Relaxed structures: P63/mcm Zr5Ge3(10-10) on Pnma LaGaO3(100)

1 cell of Zr5Ge3(10-10) on 1 of LaGaO3(100), with [0001] along [001]; the film is strained by −1.5% and −3.6% in the plane and +2.1% along its normal. The learned potential PET-MAD placed the film on the substrate, for up to three pairs of terminations. DFT then relaxed up to 6 Å on each side of the interface, with the rest of the substrate held and the rest of the film rigid, and the same atoms of each slab alone.

The interface (14 Ga, 12 Ge, 14 La, 42 O and 20 Zr atoms), relaxed in r2SCAN+rVV10:
102
Lattice="5.5103 0 0 0 7.7711 0 0 0 46.08" pbc="T T F"
O 1.032 3.967 6.817
O 1.028 7.688 6.817
La 0.16 1.944 7.664
O 3.164 5.83 7.669
O 2.596 1.939 7.845
Ga 2.615 3.963 7.859
La 0.061 5.83 7.88
Ga 2.613 7.696 7.858
O 4.293 0.219 8.919
O 4.291 3.667 8.915
O 1.589 4.148 9.452
O 1.587 7.505 9.451
La 2.841 1.942 10.373
O 0.347 1.943 10.515
Ga 5.508 3.898 10.533
O 5.153 5.828 10.523
Ga 5.508 7.759 10.533
La 2.749 5.828 10.727
O 4.005 0.286 11.777
O 4.006 3.598 11.777
O 1.233 4.173 12.079
O 1.233 7.484 12.079
La 5.482 1.943 13.183
Ga 2.755 0 13.305
Ga 2.755 3.886 13.305
O 3.137 5.828 13.255
O 2.374 1.943 13.355
La 0.028 5.828 13.427
O 4.277 0.287 14.531
O 4.277 3.599 14.531
O 1.522 4.173 14.824
O 1.522 7.484 14.824
La 2.784 1.943 15.929
O 5.129 5.828 16.001
Ga 0 0 16.05
O 0.382 1.943 16.1
Ga 0 3.886 16.05
La 2.727 5.828 16.172
O 3.988 0.287 17.276
O 3.988 3.599 17.276
O 1.233 4.173 17.57
O 1.233 7.484 17.57
La 5.482 1.943 18.674
O 3.137 5.828 18.746
Ga 2.755 0 18.796
O 2.374 1.943 18.845
Ga 2.755 3.886 18.796
La 0.028 5.828 18.917
O 4.325 0.258 19.935
O 4.247 3.597 20.066
O 1.534 4.17 20.344
O 1.566 7.516 20.358
La 2.752 1.937 21.431
O 0.322 1.965 21.53
Ga 0.016 3.905 21.532
O 5.186 5.799 21.484
Ga 5.483 7.739 21.458
La 2.715 5.853 21.801
O 3.968 0.128 22.613
O 4.086 3.816 22.945
O 1.124 7.499 23.08
O 1.273 4.153 23.173
La 5.247 1.828 23.907
O 2.546 1.891 23.921
La 5.395 5.839 24.248
Ga 2.697 3.779 24.516
O 2.971 5.96 24.465
Ga 2.351 0.149 24.594
O 4.526 0.017 25.493
O 0.332 2.646 26.01
Zr 3.123 6.506 26.792
Zr 0.351 0.684 26.989
Zr 1.72 3.517 27.399
Zr 4.458 3.543 27.406
Ge 0.382 5.872 27.79
Ge 3.085 1.21 27.952
Ge 0.329 2.077 29.441
Ge 3.089 5.083 29.376
Zr 1.72 7.443 29.831
Zr 4.487 7.436 29.8
Zr 3.093 2.595 30.418
Zr 0.339 4.566 30.372
Ge 3.098 0.53 32.168
Zr 0.346 1.684 32.17
Zr 3.099 5.442 32.168
Ge 0.344 6.595 32.169
Zr 3.1 2.561 33.996
Zr 0.343 4.566 33.998
Zr 4.477 7.449 34.516
Zr 1.722 7.45 34.518
Ge 0.345 2.059 34.933
Ge 3.099 5.066 34.931
Ge 3.1 1.175 36.517
Ge 0.345 5.949 36.517
Zr 1.722 3.562 36.909
Zr 4.476 3.563 36.908
Zr 0.346 0.663 37.5
Zr 3.098 6.462 37.498
Zr 3.095 1.686 39.195
Zr 0.34 5.44 39.193
Ge 0.341 2.67 39.261
Ge 3.1 4.458 39.259

The strained slab of P63/mcm Zr5Ge3(10-10) alone (12 Ge and 20 Zr atoms), relaxed in r2SCAN+rVV10:
32
Lattice="5.5103 0 0 0 7.7711 0 0 0 25.6" pbc="T T F"
Zr 0.333 0.628 6.665
Zr 3.089 6.165 6.665
Zr 1.711 3.397 7.082
Zr 4.467 3.396 7.081
Ge 3.089 0.983 7.401
Ge 0.334 5.81 7.4
Ge 0.334 1.912 9.112
Ge 3.089 4.881 9.111
Zr 1.711 7.282 9.477
Zr 4.466 7.282 9.478
Zr 3.089 2.372 10.016
Zr 0.334 4.421 10.017
Ge 3.087 0.364 11.834
Zr 0.335 1.518 11.836
Zr 3.089 5.276 11.834
Ge 0.333 6.429 11.835
Zr 3.089 2.394 13.662
Zr 0.332 4.4 13.664
Zr 1.711 7.284 14.184
Zr 4.466 7.282 14.182
Ge 0.334 1.893 14.599
Ge 3.089 4.9 14.597
Ge 3.089 1.009 16.183
Ge 0.335 5.783 16.183
Zr 1.711 3.396 16.575
Zr 4.466 3.397 16.574
Zr 0.335 0.497 17.166
Zr 3.087 6.296 17.164
Zr 3.084 1.52 18.861
Ge 0.331 2.504 18.927
Ge 3.09 4.292 18.925
Zr 0.33 5.274 18.859

The interface (14 Ga, 12 Ge, 14 La, 42 O and 20 Zr atoms), relaxed in r2SCAN+rVV10:
102
Lattice="5.5103 0 0 0 7.7711 0 0 0 46.08" pbc="T T F"
O 1.026 3.901 6.83
O 4.745 7.749 6.784
O 2.537 1.768 7.737
La 0.128 1.846 7.812
Ga 2.582 3.889 7.849
O 2.949 5.832 7.776
Ga 3.117 7.728 7.765
La 0.034 5.755 7.866
O 4.255 3.638 8.794
O 1.3 7.517 9.166
O 4.018 0.18 9.388
O 1.591 4.049 9.478
La 2.779 1.924 10.472
O 5.134 5.769 10.509
O 0.307 1.94 10.563
Ga 0.008 3.883 10.592
La 2.716 5.895 10.625
Ga 5.49 7.729 10.581
O 3.98 3.593 11.763
O 4.046 0.281 11.912
O 1.233 4.173 12.091
O 1.233 7.484 12.091
La 5.482 1.943 13.196
Ga 2.755 0 13.318
Ga 2.755 3.886 13.318
O 3.137 5.828 13.268
O 2.374 1.943 13.367
La 0.028 5.828 13.439
O 4.277 0.287 14.544
O 4.277 3.599 14.544
O 1.522 4.173 14.837
O 1.522 7.484 14.837
La 2.784 1.943 15.941
O 5.129 5.828 16.013
Ga 0 0 16.063
O 0.382 1.943 16.113
Ga 0 3.886 16.063
La 2.727 5.828 16.185
O 3.988 0.287 17.289
O 3.988 3.599 17.289
O 1.233 4.173 17.582
O 1.233 7.484 17.582
La 5.482 1.943 18.687
Ga 2.755 0 18.808
Ga 2.755 3.886 18.808
O 3.137 5.828 18.759
O 2.374 1.943 18.858
La 0.028 5.828 18.93
O 4.281 3.634 19.998
O 4.226 0.274 20.103
O 1.524 4.174 20.305
O 1.51 7.458 20.323
O 0.401 1.914 21.491
Ga 0.014 3.817 21.47
O 5.207 5.855 21.495
Ga 0.035 0.041 21.55
La 2.812 1.956 21.572
La 2.721 5.806 21.623
O 4.105 3.61 22.722
O 4.133 0.268 22.968
O 1.27 3.984 23.003
O 1.311 7.677 23.172
La 5.343 5.738 23.961
O 2.992 5.775 24.019
La 0.025 2.029 24.145
Ga 2.809 0.002 24.549
O 2.601 2.029 24.536
Ga 2.442 4.082 24.674
O 4.495 3.725 25.515
O 0.367 6.433 26.079
Zr 3.104 2.493 26.827
Zr 0.335 4.471 27.02
Zr 4.451 7.34 27.428
Zr 1.71 7.31 27.476
Ge 0.37 1.895 27.851
Ge 3.087 4.99 27.986
Ge 3.088 1.101 29.418
Ge 0.315 5.859 29.482
Zr 4.482 3.448 29.848
Zr 1.717 3.462 29.873
Zr 0.342 0.578 30.42
Zr 3.084 6.382 30.46
Zr 3.095 1.456 32.21
Ge 0.34 2.609 32.211
Ge 3.094 4.316 32.21
Zr 0.342 5.47 32.212
Zr 0.339 0.58 34.04
Zr 3.096 6.346 34.038
Zr 1.718 3.464 34.56
Zr 4.473 3.463 34.558
Ge 3.095 1.08 34.973
Ge 0.341 5.844 34.975
Ge 0.341 1.963 36.559
Ge 3.096 4.961 36.559
Zr 4.472 7.348 36.95
Zr 1.718 7.347 36.952
Zr 3.094 2.477 37.54
Zr 0.342 4.448 37.542
Zr 0.336 1.454 39.235
Zr 3.09 5.472 39.237
Ge 3.096 0.472 39.301
Ge 0.337 6.455 39.303

The interface (14 Ga, 12 Ge, 14 La, 42 O and 20 Zr atoms), relaxed in r2SCAN+rVV10:
102
Lattice="5.5103 0 0 0 7.7711 0 0 0 46.08" pbc="T T F"
O 4.745 7.749 6.81
O 1.026 3.901 6.856
La 0.128 1.846 7.838
O 2.537 1.768 7.764
O 2.949 5.832 7.802
Ga 3.117 7.728 7.792
Ga 2.582 3.889 7.876
La 0.034 5.755 7.892
O 4.255 3.638 8.821
O 1.3 7.517 9.192
O 4.018 0.18 9.414
O 1.591 4.049 9.504
La 2.779 1.924 10.498
O 5.134 5.769 10.536
O 0.307 1.94 10.589
Ga 0.008 3.883 10.618
Ga 5.49 7.729 10.607
La 2.716 5.895 10.651
O 3.98 3.593 11.79
O 4.046 0.281 11.938
O 1.233 4.173 12.118
O 1.233 7.484 12.118
La 5.482 1.943 13.222
Ga 2.755 0 13.344
Ga 2.755 3.886 13.344
O 3.137 5.828 13.294
O 2.374 1.943 13.394
La 0.028 5.828 13.466
O 4.277 0.287 14.57
O 4.277 3.599 14.57
O 1.522 4.173 14.863
O 1.522 7.484 14.863
La 2.784 1.943 15.968
O 5.129 5.828 16.04
Ga 0 0 16.09
O 0.382 1.943 16.139
Ga 0 3.886 16.09
La 2.727 5.828 16.211
O 3.988 0.287 17.316
O 3.988 3.599 17.316
O 1.233 4.173 17.609
O 1.233 7.484 17.609
La 5.482 1.943 18.713
Ga 2.755 0 18.835
Ga 2.755 3.886 18.835
O 3.137 5.828 18.785
O 2.374 1.943 18.885
La 0.028 5.828 18.957
O 4.254 0.27 20.081
O 4.253 3.622 20.074
O 1.505 4.155 20.337
O 1.518 7.485 20.353
La 2.79 1.949 21.503
O 5.182 5.837 21.546
Ga 0.019 0.008 21.563
O 0.377 1.928 21.563
Ga 5.503 3.869 21.558
La 2.737 5.802 21.65
O 4.019 3.613 22.824
O 4.069 0.274 22.856
O 1.2 4.067 23.089
O 1.263 7.561 23.168
O 3.084 5.768 24.015
La 5.497 1.969 24.13
O 2.485 1.977 24.35
La 5.44 5.826 24.262
Ga 2.695 3.934 24.422
Ga 2.819 7.748 24.379
O 4.202 3.518 25.8
O 0.927 0.67 26.066
Zr 2.569 2.068 26.689
Ge 1.325 4.505 26.71
Ge 3.879 7.409 26.691
Zr 5.309 2.114 27.298
Zr 4.044 4.93 27.593
Zr 1.14 7 27.62
Zr 3.97 0.078 29.409
Ge 1.283 1.239 29.429
Ge 3.856 2.947 29.43
Zr 1.177 4.109 29.429
Zr 3.937 4.979 31.228
Zr 1.196 6.991 31.246
Zr 2.569 2.102 31.753
Zr 5.324 2.1 31.752
Ge 1.191 4.487 32.174
Ge 3.946 7.486 32.171
Ge 1.19 0.603 33.761
Ge 3.945 3.598 33.76
Zr 2.569 5.987 34.18
Zr 5.324 5.987 34.18
Zr 3.943 1.093 34.705
Zr 1.189 3.11 34.706
Zr 1.19 0.281 36.491
Zr 3.945 3.917 36.491
Ge 1.191 5.143 36.547
Ge 3.945 6.828 36.545
Zr 3.947 1.097 38.395
Zr 1.19 3.105 38.397
Zr 2.57 5.991 38.901
Zr 5.321 5.982 38.901
Ge 1.187 0.587 39.256
Ge 3.94 3.614 39.255

The strained slab of P63/mcm Zr5Ge3(10-10) alone (12 Ge and 20 Zr atoms), relaxed in r2SCAN+rVV10:
32
Lattice="5.5103 0 0 0 7.7711 0 0 0 25.6" pbc="T T F"
Ge 1.131 4.424 6.488
Ge 3.887 7.484 6.485
Zr 2.51 2.069 6.899
Zr 5.264 2.068 6.9
Zr 3.887 4.962 7.38
Zr 1.132 6.946 7.38
Ge 1.132 1.197 9.228
Ge 3.887 2.94 9.228
Zr 3.887 0.04 9.269
Zr 1.132 4.098 9.27
Zr 3.887 4.94 11.082
Zr 1.131 6.968 11.082
Zr 2.51 2.069 11.586
Zr 5.265 2.068 11.584
Ge 1.131 4.454 12.007
Ge 3.886 7.453 12.004
Ge 1.131 0.571 13.594
Ge 3.886 3.566 13.592
Zr 2.51 5.955 14.013
Zr 5.264 5.954 14.013
Zr 3.884 1.061 14.538
Zr 1.13 3.078 14.539
Zr 1.131 0.249 16.324
Zr 3.886 3.885 16.324
Ge 1.132 5.111 16.38
Ge 3.886 6.796 16.378
Zr 3.887 1.065 18.228
Zr 1.131 3.073 18.23
Zr 5.262 5.95 18.734
Zr 2.511 5.958 18.734
Ge 1.127 0.554 19.089
Ge 3.881 3.582 19.088
